Relaxed surfaces of Nb5Ni4P4 (I4/m)

Miller indices refer to the conventional cell with roughly a = 9.9 Å, c = 3.5 Å. A slab's termination, or an adsorbate's site, needn't be the most stable one. Unless it was free, the lattice is the bulk crystal's, which may come from another functional.

A (231) slab (20 Nb, 16 Ni and 16 P atoms), relaxed in r2SCAN:
52
Lattice="7.2379 0 0 2.1286 11.0367 0 0 0 22.8244" pbc="T T F"
P 4.671 4.408 7.353
Nb 6.747 5.985 7.799
P 6.72 10.457 7.881
Nb 4.194 1.986 7.993
Ni 5.516 8.605 7.973
Ni 4.009 6.406 8.13
Nb 6.835 3.236 8.233
P 1.824 6.896 8.263
Ni 4.48 10.819 8.369
Nb 2.262 4.362 8.617
Ni 3.001 8.777 8.56
P 1.732 1.844 8.691
Nb 6.804 0.328 8.853
P 5.471 7.128 9.592
Nb 7.641 8.652 9.662
Ni 4.267 0.095 10.016
Nb 4.993 4.589 9.975
P 5.403 2.01 10.125
Nb 7.657 5.799 10.343
Ni 4.846 9.114 10.324
Ni 3.177 2.441 10.404
P 2.664 9.577 10.539
Ni 1.655 0.438 10.668
Nb 3.062 6.963 10.695
Nb 7.671 2.915 10.934
P 2.543 4.455 11.092
P 6.398 9.735 11.732
Nb 6.379 0.239 11.89
Nb 5.879 7.227 12.13
Ni 5.157 2.716 12.156
P 6.276 4.613 12.286
Ni 3.636 0.713 12.42
Ni 4.095 5.076 12.5
Nb 8.522 8.392 12.482
P 1.409 1.144 12.7
Ni 2.545 3.059 12.809
Nb 3.947 9.601 12.849
Nb 1.3 5.538 13.162
P 3.47 7.062 13.232
Nb 7.246 2.826 13.972
P 5.08 1.31 14.133
Nb 6.679 9.829 14.207
Ni 5.94 5.413 14.265
Ni 4.46 3.371 14.456
P 7.117 7.295 14.561
Nb 9.344 10.955 14.591
Ni 4.931 7.784 14.695
Nb 2.618 1.167 14.832
P 2.221 3.734 14.943
Ni 3.425 5.586 14.852
Nb 2.194 8.205 15.026
P 4.27 9.783 15.471

A (231) slab with C added as an adsorbate (1 C, 20 Nb, 16 Ni and 16 P atoms), relaxed in r2SCAN with the first 26 atoms held:
53
Lattice="7.2379 0 0 2.1286 11.0367 0 0 0 22.8244" pbc="T T F"
P 4.671 4.408 6.103
Nb 6.747 5.985 6.549
P 6.72 10.457 6.631
Nb 4.194 1.986 6.743
Ni 5.516 8.605 6.723
Ni 4.009 6.406 6.88
Nb 6.835 3.236 6.983
P 1.824 6.896 7.013
Ni 4.48 10.819 7.119
Ni 3.001 8.777 7.31
P 1.732 1.844 7.441
Nb 2.262 4.362 7.367
Nb 6.804 0.328 7.603
P 5.471 7.128 8.342
Nb 7.641 8.652 8.412
Nb 4.993 4.589 8.725
Ni 4.267 0.095 8.766
P 5.403 2.01 8.875
Nb 7.657 5.799 9.093
Ni 4.846 9.114 9.074
Ni 3.177 2.441 9.154
P 2.664 9.577 9.289
Ni 1.655 0.438 9.418
Nb 3.062 6.963 9.445
Nb 7.671 2.915 9.684
P 2.543 4.455 9.842
P 6.395 9.725 10.514
Nb 6.387 0.245 10.68
Ni 5.159 2.718 10.901
Nb 5.867 7.244 10.875
P 6.274 4.621 11.007
Ni 3.646 0.675 11.202
Ni 4.092 5.088 11.235
Nb 8.512 8.37 11.222
P 1.424 1.159 11.461
Ni 2.578 3.055 11.559
Nb 3.895 9.603 11.61
Nb 1.299 5.526 11.897
P 3.453 7.073 11.992
Nb 7.265 2.891 12.721
P 5.101 1.354 12.807
Ni 5.926 5.357 13.006
Nb 6.767 9.8 13.133
Ni 4.487 3.39 13.216
P 7.08 7.196 13.236
Nb 0.057 0.057 13.441
Ni 4.907 7.795 13.449
Nb 2.661 1.244 13.6
Ni 3.462 5.585 13.592
P 2.253 3.763 13.693
Nb 2.087 8.193 13.888
P 4.37 9.821 14.182
C 8.272 9.77 14.491

A (231) slab with C added as an adsorbate (1 C, 20 Nb, 16 Ni and 16 P atoms), relaxed in r2SCAN with the first 26 atoms held:
53
Lattice="7.2379 0 0 2.1286 11.0367 0 0 0 22.8244" pbc="T T F"
P 4.671 4.408 6.103
Nb 6.747 5.985 6.549
P 6.72 10.457 6.631
Nb 4.194 1.986 6.743
Ni 5.516 8.605 6.723
Ni 4.009 6.406 6.88
Nb 6.835 3.236 6.983
P 1.824 6.896 7.013
Ni 4.48 10.819 7.119
Ni 3.001 8.777 7.31
P 1.732 1.844 7.441
Nb 2.262 4.362 7.367
Nb 6.804 0.328 7.603
P 5.471 7.128 8.342
Nb 7.641 8.652 8.412
Nb 4.993 4.589 8.725
Ni 4.267 0.095 8.766
P 5.403 2.01 8.875
Nb 7.657 5.799 9.093
Ni 4.846 9.114 9.074
Ni 3.177 2.441 9.154
P 2.664 9.577 9.289
Ni 1.655 0.438 9.418
Nb 3.062 6.963 9.445
Nb 7.671 2.915 9.684
P 2.543 4.455 9.842
P 6.401 9.733 10.476
Nb 6.383 0.241 10.619
Ni 5.151 2.716 10.911
Nb 5.883 7.224 10.877
P 6.275 4.615 11.042
Ni 3.627 0.699 11.201
Nb 8.528 8.405 11.244
Ni 4.095 5.078 11.254
P 1.41 1.162 11.44
Ni 2.541 3.052 11.564
Nb 3.951 9.599 11.567
Nb 1.302 5.539 11.918
P 3.457 7.064 11.999
Nb 7.25 2.83 12.721
P 5.059 1.309 12.905
Nb 6.674 9.822 12.948
Ni 5.933 5.448 13.018
Ni 4.439 3.357 13.216
P 7.145 7.315 13.33
Nb 9.354 10.988 13.337
Ni 4.937 7.872 13.411
Nb 2.546 1.067 13.644
Ni 3.428 5.604 13.61
P 2.232 3.727 13.696
C 4.353 9.763 13.72
Nb 2.259 8.341 13.842
P 3.536 10.217 15.27

A (231) slab with O added as an adsorbate (20 Nb, 16 Ni, 1 O and 16 P atoms), relaxed in r2SCAN with the first 26 atoms held:
53
Lattice="7.2379 0 0 2.1286 11.0367 0 0 0 22.8244" pbc="T T F"
P 4.671 4.408 6.103
Nb 6.747 5.985 6.549
P 6.72 10.457 6.631
Nb 4.194 1.986 6.743
Ni 5.516 8.605 6.723
Ni 4.009 6.406 6.88
Nb 6.835 3.236 6.983
P 1.824 6.896 7.013
Ni 4.48 10.819 7.119
Ni 3.001 8.777 7.31
P 1.732 1.844 7.441
Nb 2.262 4.362 7.367
Nb 6.804 0.328 7.603
P 5.471 7.128 8.342
Nb 7.641 8.652 8.412
Nb 4.993 4.589 8.725
Ni 4.267 0.095 8.766
P 5.403 2.01 8.875
Nb 7.657 5.799 9.093
Ni 4.846 9.114 9.074
Ni 3.177 2.441 9.154
P 2.664 9.577 9.289
Ni 1.655 0.438 9.418
Nb 3.062 6.963 9.445
Nb 7.671 2.915 9.684
P 2.543 4.455 9.842
P 6.399 9.729 10.497
Nb 6.383 0.246 10.658
Ni 5.156 2.716 10.903
Nb 5.873 7.24 10.883
P 6.278 4.617 11.025
Ni 3.645 0.678 11.202
Ni 4.092 5.084 11.245
Nb 8.521 8.381 11.224
P 1.418 1.152 11.449
Ni 2.552 3.06 11.556
Nb 3.925 9.6 11.596
Nb 1.31 5.549 11.918
P 3.472 7.069 11.987
Nb 7.26 2.848 12.727
P 5.089 1.352 12.838
Ni 5.924 5.367 13.017
Nb 6.746 9.817 13.049
Ni 4.454 3.397 13.213
P 7.082 7.212 13.274
Nb 2.151 11.021 13.377
Ni 4.918 7.792 13.457
Nb 2.633 1.201 13.583
Ni 3.419 5.615 13.616
P 2.24 3.752 13.691
Nb 2.133 8.233 13.792
P 4.338 9.802 14.196
O 8.209 9.793 14.516

A (301) slab (20 Nb, 16 Ni and 16 P atoms), relaxed in r2SCAN:
52
Lattice="8.7771 0 0 3.1595 8.1887 0 0 0 23.5907" pbc="T T F"
P 3.159 2.885 7.639
Ni 4.86 4.279 7.621
P 7.068 1.879 7.7
Ni 6.883 6.151 7.819
Nb 9.462 2.751 8.13
Nb 9.056 7.754 8.123
P 4.82 6.336 8.326
Nb 11.842 8.153 8.26
Nb 2.816 0.423 8.526
P 8.745 5.251 8.499
Nb 2.479 5.297 8.555
Ni 5.07 2.096 8.668
Ni 7.071 3.818 8.912
Ni 2.854 2.899 9.859
Ni 4.815 4.653 10.026
P 1.157 1.426 10.113
P 4.859 0.501 10.187
Nb 7.354 1.393 10.325
Nb 6.933 6.317 10.384
Nb 9.798 6.725 10.561
Nb 9.129 3.913 10.822
Nb 3.949 7.138 10.777
P 2.835 4.831 10.992
P 6.595 3.85 11.11
Ni 2.957 0.703 11.226
Ni 4.965 2.388 11.371
Ni 0.653 1.466 12.22
Ni 2.66 3.151 12.365
P 7.8 0.004 12.481
P 5.942 7.212 12.599
Nb 4.828 4.904 12.813
Nb 8.426 8.13 12.769
Nb 7.756 5.317 13.029
Nb 10.622 5.725 13.207
Nb 7.041 2.46 13.265
P 9.536 3.353 13.403
P 4.461 2.427 13.478
Ni 3.962 7.389 13.564
Ni 2.763 0.955 13.731
Ni 7.324 0.036 14.679
Ni 9.324 1.758 14.923
Nb 6.298 6.746 15.036
Nb 2.801 3.43 15.065
P 8.81 6.791 15.092
Nb 5.712 3.889 15.331
P 3.957 5.707 15.265
Nb 4.933 1.103 15.461
Nb 8.498 4.289 15.467
Ni 10.671 5.891 15.771
P 7.327 1.975 15.891
P 2.458 0.969 15.951
Ni 3.917 7.763 15.97

A (301) slab with C added as an adsorbate (1 C, 20 Nb, 16 Ni and 16 P atoms), relaxed in r2SCAN with the first 26 atoms held:
53
Lattice="8.7771 0 0 3.1595 8.1887 0 0 0 23.5907" pbc="T T F"
P 7.068 1.879 6.45
P 3.159 2.885 6.389
Ni 4.86 4.279 6.371
Ni 6.883 6.151 6.569
Nb 9.462 2.751 6.88
Nb 9.056 7.754 6.873
Nb 11.842 8.153 7.01
P 4.82 6.336 7.076
P 8.745 5.251 7.249
Nb 2.816 0.423 7.276
Nb 2.479 5.297 7.305
Ni 5.07 2.096 7.418
Ni 7.071 3.818 7.662
Ni 2.854 2.899 8.609
Ni 4.815 4.653 8.776
P 4.859 0.501 8.937
P 1.157 1.426 8.863
Nb 7.354 1.393 9.075
Nb 6.933 6.317 9.134
Nb 9.798 6.725 9.311
Nb 3.949 7.138 9.527
Nb 9.129 3.913 9.572
P 2.835 4.831 9.742
P 6.595 3.85 9.86
Ni 2.957 0.703 9.976
Ni 4.965 2.388 10.121
Ni 0.65 1.486 10.973
Ni 2.647 3.147 11.116
P 7.81 0.013 11.214
P 5.957 7.194 11.356
Nb 8.424 8.127 11.498
Nb 4.827 4.892 11.583
Nb 7.75 5.312 11.775
Nb 10.626 5.721 11.945
Nb 7.025 2.489 12.033
P 4.437 2.415 12.238
P 9.519 3.379 12.177
Ni 3.992 7.398 12.298
Ni 2.751 0.935 12.485
Ni 7.347 0.04 13.394
Ni 9.307 1.78 13.668
P 8.863 6.819 13.709
Nb 2.758 3.383 13.842
P 3.863 5.721 13.895
Nb 6.317 6.665 13.936
Nb 4.91 1.044 14.215
Nb 5.592 3.821 14.189
Nb 8.427 4.35 14.392
P 7.317 1.914 14.595
Ni 10.601 5.836 14.551
P 2.434 0.933 14.714
Ni 3.868 7.76 14.692
C 6.818 5.164 15.21

A (301) slab with C added as an adsorbate (1 C, 20 Nb, 16 Ni and 16 P atoms), relaxed in r2SCAN with the first 26 atoms held:
53
Lattice="8.7771 0 0 3.1595 8.1887 0 0 0 23.5907" pbc="T T F"
P 7.068 1.879 6.45
P 3.159 2.885 6.389
Ni 4.86 4.279 6.371
Ni 6.883 6.151 6.569
Nb 9.462 2.751 6.88
Nb 9.056 7.754 6.873
Nb 11.842 8.153 7.01
P 4.82 6.336 7.076
P 8.745 5.251 7.249
Nb 2.816 0.423 7.276
Nb 2.479 5.297 7.305
Ni 5.07 2.096 7.418
Ni 7.071 3.818 7.662
Ni 2.854 2.899 8.609
Ni 4.815 4.653 8.776
P 4.859 0.501 8.937
P 1.157 1.426 8.863
Nb 7.354 1.393 9.075
Nb 6.933 6.317 9.134
Nb 9.798 6.725 9.311
Nb 3.949 7.138 9.527
Nb 9.129 3.913 9.572
P 2.835 4.831 9.742
P 6.595 3.85 9.86
Ni 2.957 0.703 9.976
Ni 4.965 2.388 10.121
Ni 0.656 1.471 10.967
Ni 2.66 3.168 11.15
P 7.803 0.005 11.227
P 5.944 7.215 11.349
Nb 8.423 8.126 11.511
Nb 4.833 4.9 11.563
Nb 7.75 5.312 11.762
Nb 7.037 2.46 12.006
Nb 10.61 5.732 11.95
P 4.467 2.421 12.227
P 9.52 3.355 12.176
Ni 3.97 7.401 12.301
Ni 2.769 0.971 12.493
Ni 7.319 0.004 13.428
Ni 9.3 1.678 13.596
Nb 6.309 6.732 13.79
P 8.818 6.778 13.794
P 3.957 5.732 13.932
Nb 2.739 3.42 13.958
Nb 5.691 3.869 14.078
Nb 4.932 1.099 14.203
Nb 8.542 4.268 14.322
P 7.327 1.966 14.624
Ni 10.687 5.931 14.639
P 2.471 0.903 14.716
Ni 3.907 7.753 14.719
C 10.256 4.252 15.298

A (301) slab with O added as an adsorbate (20 Nb, 16 Ni, 1 O and 16 P atoms), relaxed in r2SCAN with the first 26 atoms held:
53
Lattice="8.7771 0 0 3.1595 8.1887 0 0 0 23.5907" pbc="T T F"
P 7.068 1.879 6.45
P 3.159 2.885 6.389
Ni 4.86 4.279 6.371
Ni 6.883 6.151 6.569
Nb 9.462 2.751 6.88
Nb 9.056 7.754 6.873
Nb 11.842 8.153 7.01
P 4.82 6.336 7.076
P 8.745 5.251 7.249
Nb 2.816 0.423 7.276
Nb 2.479 5.297 7.305
Ni 5.07 2.096 7.418
Ni 7.071 3.818 7.662
Ni 2.854 2.899 8.609
Ni 4.815 4.653 8.776
P 4.859 0.501 8.937
P 1.157 1.426 8.863
Nb 7.354 1.393 9.075
Nb 6.933 6.317 9.134
Nb 9.798 6.725 9.311
Nb 3.949 7.138 9.527
Nb 9.129 3.913 9.572
P 2.835 4.831 9.742
P 6.595 3.85 9.86
Ni 2.957 0.703 9.976
Ni 4.965 2.388 10.121
Ni 0.654 1.48 10.971
Ni 2.65 3.157 11.127
P 7.808 0.009 11.222
P 5.952 7.205 11.357
Nb 8.426 8.133 11.508
Nb 4.822 4.896 11.572
Nb 7.749 5.316 11.777
Nb 7.03 2.466 12.016
Nb 10.617 5.724 11.959
P 4.451 2.419 12.232
P 9.517 3.362 12.168
Ni 3.984 7.389 12.299
Ni 2.75 0.945 12.49
Ni 7.35 0.048 13.409
Ni 9.327 1.819 13.729
Nb 2.788 3.41 13.836
P 8.85 6.851 13.767
P 3.88 5.727 13.935
Nb 6.319 6.69 13.868
Nb 5.652 3.879 14.125
Nb 4.909 1.082 14.214
Nb 8.431 4.361 14.27
Ni 10.607 5.852 14.538
P 7.311 1.945 14.61
P 2.451 0.928 14.715
Ni 3.882 7.77 14.691
O 6.811 5.174 15.229

A (301) slab with O added as an adsorbate (20 Nb, 16 Ni, 1 O and 16 P atoms), relaxed in r2SCAN with the first 26 atoms held:
53
Lattice="8.7771 0 0 3.1595 8.1887 0 0 0 23.5907" pbc="T T F"
P 7.068 1.879 6.45
P 3.159 2.885 6.389
Ni 4.86 4.279 6.371
Ni 6.883 6.151 6.569
Nb 9.462 2.751 6.88
Nb 9.056 7.754 6.873
Nb 11.842 8.153 7.01
P 4.82 6.336 7.076
P 8.745 5.251 7.249
Nb 2.816 0.423 7.276
Nb 2.479 5.297 7.305
Ni 5.07 2.096 7.418
Ni 7.071 3.818 7.662
Ni 2.854 2.899 8.609
Ni 4.815 4.653 8.776
P 4.859 0.501 8.937
P 1.157 1.426 8.863
Nb 7.354 1.393 9.075
Nb 6.933 6.317 9.134
Nb 9.798 6.725 9.311
Nb 3.949 7.138 9.527
Nb 9.129 3.913 9.572
P 2.835 4.831 9.742
P 6.595 3.85 9.86
Ni 2.957 0.703 9.976
Ni 4.965 2.388 10.121
Ni 0.657 1.468 10.961
P 7.802 0.002 11.232
Ni 2.67 3.171 11.164
P 5.946 7.216 11.351
Nb 8.419 8.128 11.508
Nb 4.834 4.904 11.564
Nb 7.745 5.307 11.762
Nb 10.611 5.725 11.941
Nb 7.049 2.463 12.01
P 4.476 2.425 12.231
P 9.528 3.349 12.157
Ni 3.97 7.403 12.304
Ni 2.771 0.976 12.494
Ni 10.474 8.185 13.449
Ni 9.296 1.668 13.574
Nb 6.313 6.72 13.783
P 8.815 6.777 13.774
P 3.945 5.728 13.931
Nb 2.723 3.431 13.965
Nb 5.675 3.865 14.087
Nb 4.924 1.11 14.212
Nb 8.592 4.264 14.272
P 7.336 1.981 14.62
Ni 10.671 5.921 14.634
P 2.464 0.901 14.71
Ni 3.904 7.747 14.719
O 10.263 4.171 15.364

A (321) slab with C added as an adsorbate (1 C, 40 Nb, 32 Ni and 32 P atoms), relaxed in r2SCAN with the first 53 atoms held:
105
Lattice="11.24 0 0 2.7413 14.214 0 0 0 23.4478" pbc="T T F"
Nb 0.142 0.016 6.355
P 3.589 2.378 6.804
P 5.478 5.749 6.777
P 4.979 9.456 6.79
P 6.848 12.856 6.775
Ni 5.431 3.517 7.241
Ni 7.544 5.048 7.217
Nb 9.845 6.802 7.201
Ni 6.821 10.627 7.231
Ni 8.925 12.199 7.227
Nb 11.231 13.847 7.191
Ni 7.769 2.379 7.345
P 9.866 1.75 7.366
Nb 1.115 2.496 7.39
Ni 9.852 3.973 7.395
Nb 3.1 4.92 7.396
P 11.297 8.843 7.373
Ni 9.175 9.501 7.363
Nb 2.504 9.638 7.38
Ni 11.205 11.095 7.376
Nb 4.456 12.039 7.378
P 13.134 12.13 7.39
P 11.766 5.063 7.455
Nb 5.498 0.712 7.61
Nb 6.902 7.809 7.601
Nb 2.762 0.357 8.254
Nb 4.172 7.458 8.265
Nb 12.535 7.096 8.871
P 6.364 2.693 9.022
P 8.236 6.06 8.986
P 7.742 9.809 9.011
P 9.591 13.191 9.013
Nb 13.886 14.212 9.004
Nb 3.81 2.844 9.398
Ni 8.204 3.861 9.414
Ni 1.345 4.283 9.434
Nb 5.758 5.286 9.399
Ni 10.31 5.363 9.388
Nb 5.177 9.942 9.384
Ni 9.574 10.985 9.407
Ni 2.712 11.395 9.413
Nb 7.122 12.401 9.412
Ni 11.683 12.487 9.384
Ni 10.478 2.611 9.469
Ni 11.86 9.75 9.451
Nb 8.308 0.989 9.693
Nb 9.686 8.09 9.673
P 1.327 2.02 9.818
P 3.204 5.476 9.756
P 2.717 9.132 9.772
P 4.572 12.573 9.766
Nb 5.476 0.68 10.484
Nb 6.86 7.781 10.464
P 11.016 6.433 11.124
P 9.144 2.985 11.196
Nb 4.03 7.477 11.241
P 10.497 10.128 11.189
P 12.368 13.542 11.177
Nb 2.649 0.376 11.279
Ni 10.995 4.206 11.533
Ni 4.137 4.596 11.535
Nb 8.519 5.592 11.539
Ni 1.861 5.844 11.493
Nb 7.947 10.301 11.527
Ni 5.502 11.707 11.539
Nb 9.908 12.745 11.549
Ni 3.22 12.929 11.497
Ni 2.029 3.105 11.557
Nb 6.583 3.167 11.551
Ni 3.388 10.185 11.568
Ni 12.349 11.272 11.571
P 5.973 5.765 11.917
P 5.502 9.497 11.904
P 7.343 12.875 11.933
P 4.102 2.396 11.964
Nb 12.44 8.458 11.989
Nb 11.055 1.374 12.089
Nb 9.46 8.097 12.585
Nb 8.177 1.002 12.69
Nb 5.455 0.641 13.349
Nb 6.818 7.751 13.339
P 11.795 3.446 13.504
Nb 9.241 3.559 13.563
Ni 2.477 4.479 13.562
Ni 4.6 6.064 13.612
Nb 11.228 6.138 13.588
P 2.535 6.678 13.593
Nb 10.66 10.459 13.626
P 13.258 10.601 13.581
Ni 3.924 11.618 13.581
Nb 12.587 13.04 13.574
Ni 5.924 13.197 13.583
P 3.784 13.847 13.587
Nb 2.485 1.673 13.743
Ni 4.8 3.401 13.73
Ni 6.887 4.926 13.7
Nb 3.895 8.824 13.73
Ni 6.152 10.499 13.699
Ni 8.303 12.023 13.686
C 11.101 8.316 13.926
P 8.709 6.063 14.131
P 10.13 13.17 14.144
P 6.869 2.701 14.177
P 8.192 9.823 14.176
Nb 12.746 8.527 14.958

A (321) slab (40 Nb, 32 Ni and 32 P atoms), relaxed in r2SCAN with the first 53 atoms held:
104
Lattice="11.24 0 0 2.7413 14.214 0 0 0 23.4478" pbc="T T F"
Nb 0.142 0.016 6.355
P 3.589 2.378 6.804
P 5.478 5.749 6.777
P 4.979 9.456 6.79
P 6.848 12.856 6.775
Ni 5.431 3.517 7.241
Ni 7.544 5.048 7.217
Nb 9.845 6.802 7.201
Ni 6.821 10.627 7.231
Ni 8.925 12.199 7.227
Nb 11.231 13.847 7.191
Ni 7.769 2.379 7.345
P 9.866 1.75 7.366
Nb 1.115 2.496 7.39
Ni 9.852 3.973 7.395
Nb 3.1 4.92 7.396
P 11.297 8.843 7.373
Ni 9.175 9.501 7.363
Nb 2.504 9.638 7.38
Ni 11.205 11.095 7.376
Nb 4.456 12.039 7.378
P 13.134 12.13 7.39
P 11.766 5.063 7.455
Nb 5.498 0.712 7.61
Nb 6.902 7.809 7.601
Nb 2.762 0.357 8.254
Nb 4.172 7.458 8.265
Nb 12.535 7.096 8.871
P 6.364 2.693 9.022
P 8.236 6.06 8.986
P 7.742 9.809 9.011
P 9.591 13.191 9.013
Nb 13.886 14.212 9.004
Nb 3.81 2.844 9.398
Ni 8.204 3.861 9.414
Ni 1.345 4.283 9.434
Nb 5.758 5.286 9.399
Ni 10.31 5.363 9.388
Nb 5.177 9.942 9.384
Ni 9.574 10.985 9.407
Ni 2.712 11.395 9.413
Nb 7.122 12.401 9.412
Ni 11.683 12.487 9.384
Ni 10.478 2.611 9.469
Ni 11.86 9.75 9.451
Nb 8.308 0.989 9.693
Nb 9.686 8.09 9.673
P 1.327 2.02 9.818
P 3.204 5.476 9.756
P 2.717 9.132 9.772
P 4.572 12.573 9.766
Nb 5.476 0.68 10.484
Nb 6.86 7.781 10.464
P 11.009 6.44 11.131
P 9.131 2.984 11.192
P 10.505 10.101 11.183
P 12.361 13.542 11.175
Nb 2.65 0.37 11.275
Nb 4.028 7.471 11.253
Ni 10.99 4.177 11.513
Ni 4.133 4.599 11.533
Nb 8.526 5.617 11.549
Ni 1.858 5.848 11.479
Nb 7.955 10.275 11.536
Ni 12.365 11.278 11.534
Ni 5.503 11.689 11.54
Ni 3.218 12.925 11.496
Ni 2.025 3.096 11.561
Nb 6.576 3.174 11.55
Ni 3.392 10.187 11.565
Nb 9.902 12.73 11.564
P 5.973 5.767 11.925
Nb 12.432 8.46 11.944
P 5.486 9.484 11.933
P 7.336 12.865 11.935
P 4.099 2.402 11.962
Nb 11.042 1.364 12.078
Nb 8.166 1.002 12.683
Nb 9.575 8.103 12.694
Nb 5.434 0.651 13.345
Nb 6.837 7.749 13.338
P 11.81 3.398 13.496
Nb 9.235 3.54 13.554
Ni 2.483 4.488 13.554
Nb 11.223 5.966 13.558
Ni 4.568 6.079 13.602
P 2.47 6.711 13.581
P 13.184 10.543 13.556
Nb 10.622 10.634 13.571
Ni 3.874 11.579 13.572
Nb 12.574 13.036 13.567
Ni 5.903 13.171 13.584
P 3.781 13.831 13.574
Nb 2.491 1.657 13.747
Ni 4.795 3.415 13.729
Ni 6.904 4.945 13.707
Ni 6.152 10.476 13.72
Ni 8.257 12.046 13.718
Nb 3.85 8.826 13.757
P 8.748 6.081 14.141
P 6.858 2.711 14.17
P 8.228 9.818 14.171
P 10.099 13.218 14.158
Nb 12.197 8.444 14.595

A (321) slab with O added as an adsorbate (40 Nb, 32 Ni, 1 O and 32 P atoms), relaxed in r2SCAN with the first 53 atoms held:
105
Lattice="11.24 0 0 2.7413 14.214 0 0 0 23.4478" pbc="T T F"
Nb 0.142 0.016 6.355
P 3.589 2.378 6.804
P 5.478 5.749 6.777
P 4.979 9.456 6.79
P 6.848 12.856 6.775
Ni 5.431 3.517 7.241
Ni 7.544 5.048 7.217
Nb 9.845 6.802 7.201
Ni 6.821 10.627 7.231
Ni 8.925 12.199 7.227
Nb 11.231 13.847 7.191
Ni 7.769 2.379 7.345
P 9.866 1.75 7.366
Nb 1.115 2.496 7.39
Ni 9.852 3.973 7.395
Nb 3.1 4.92 7.396
P 11.297 8.843 7.373
Ni 9.175 9.501 7.363
Nb 2.504 9.638 7.38
Ni 11.205 11.095 7.376
Nb 4.456 12.039 7.378
P 13.134 12.13 7.39
P 11.766 5.063 7.455
Nb 5.498 0.712 7.61
Nb 6.902 7.809 7.601
Nb 2.762 0.357 8.254
Nb 4.172 7.458 8.265
Nb 12.535 7.096 8.871
P 6.364 2.693 9.022
P 8.236 6.06 8.986
P 7.742 9.809 9.011
P 9.591 13.191 9.013
Nb 13.886 14.212 9.004
Nb 3.81 2.844 9.398
Ni 8.204 3.861 9.414
Ni 1.345 4.283 9.434
Nb 5.758 5.286 9.399
Ni 10.31 5.363 9.388
Nb 5.177 9.942 9.384
Ni 9.574 10.985 9.407
Ni 2.712 11.395 9.413
Nb 7.122 12.401 9.412
Ni 11.683 12.487 9.384
Ni 10.478 2.611 9.469
Ni 11.86 9.75 9.451
Nb 8.308 0.989 9.693
Nb 9.686 8.09 9.673
P 1.327 2.02 9.818
P 3.204 5.476 9.756
P 2.717 9.132 9.772
P 4.572 12.573 9.766
Nb 5.476 0.68 10.484
Nb 6.86 7.781 10.464
P 11.004 6.44 11.126
P 9.127 2.986 11.195
Nb 4.032 7.463 11.228
P 10.506 10.105 11.182
P 12.359 13.542 11.174
Nb 2.647 0.368 11.271
Nb 6.569 3.165 11.545
Ni 10.986 4.171 11.514
Nb 8.522 5.624 11.545
Ni 1.844 5.836 11.456
Nb 7.945 10.262 11.537
Ni 12.37 11.276 11.526
Ni 5.497 11.692 11.528
Ni 3.212 12.915 11.494
Ni 2.023 3.091 11.56
Ni 4.129 4.618 11.567
Ni 3.394 10.153 11.595
Nb 9.905 12.729 11.564
P 5.965 5.769 11.93
Nb 12.425 8.459 11.933
P 5.477 9.484 11.948
P 7.339 12.863 11.932
P 4.094 2.4 11.963
Nb 11.041 1.358 12.081
Nb 8.166 0.998 12.685
Nb 9.598 8.102 12.687
Nb 5.432 0.649 13.342
Nb 6.769 7.74 13.414
P 11.806 3.389 13.499
Ni 2.478 4.467 13.546
P 2.433 6.675 13.5
P 13.196 10.537 13.541
Nb 9.234 3.532 13.557
Nb 11.206 5.952 13.553
Nb 10.629 10.637 13.568
Ni 3.877 11.56 13.575
Nb 12.574 13.028 13.565
Ni 5.91 13.179 13.577
P 3.779 13.808 13.565
Nb 2.485 1.64 13.747
Ni 4.786 3.375 13.743
Ni 6.922 4.894 13.67
Ni 4.572 6.07 13.675
Ni 6.198 10.57 13.662
Ni 8.274 12.055 13.718
Nb 3.886 8.732 13.853
P 8.735 6.093 14.12
P 8.243 9.822 14.144
P 6.858 2.688 14.174
P 10.107 13.214 14.159
Nb 12.237 8.446 14.587
O 5.249 7.654 14.76
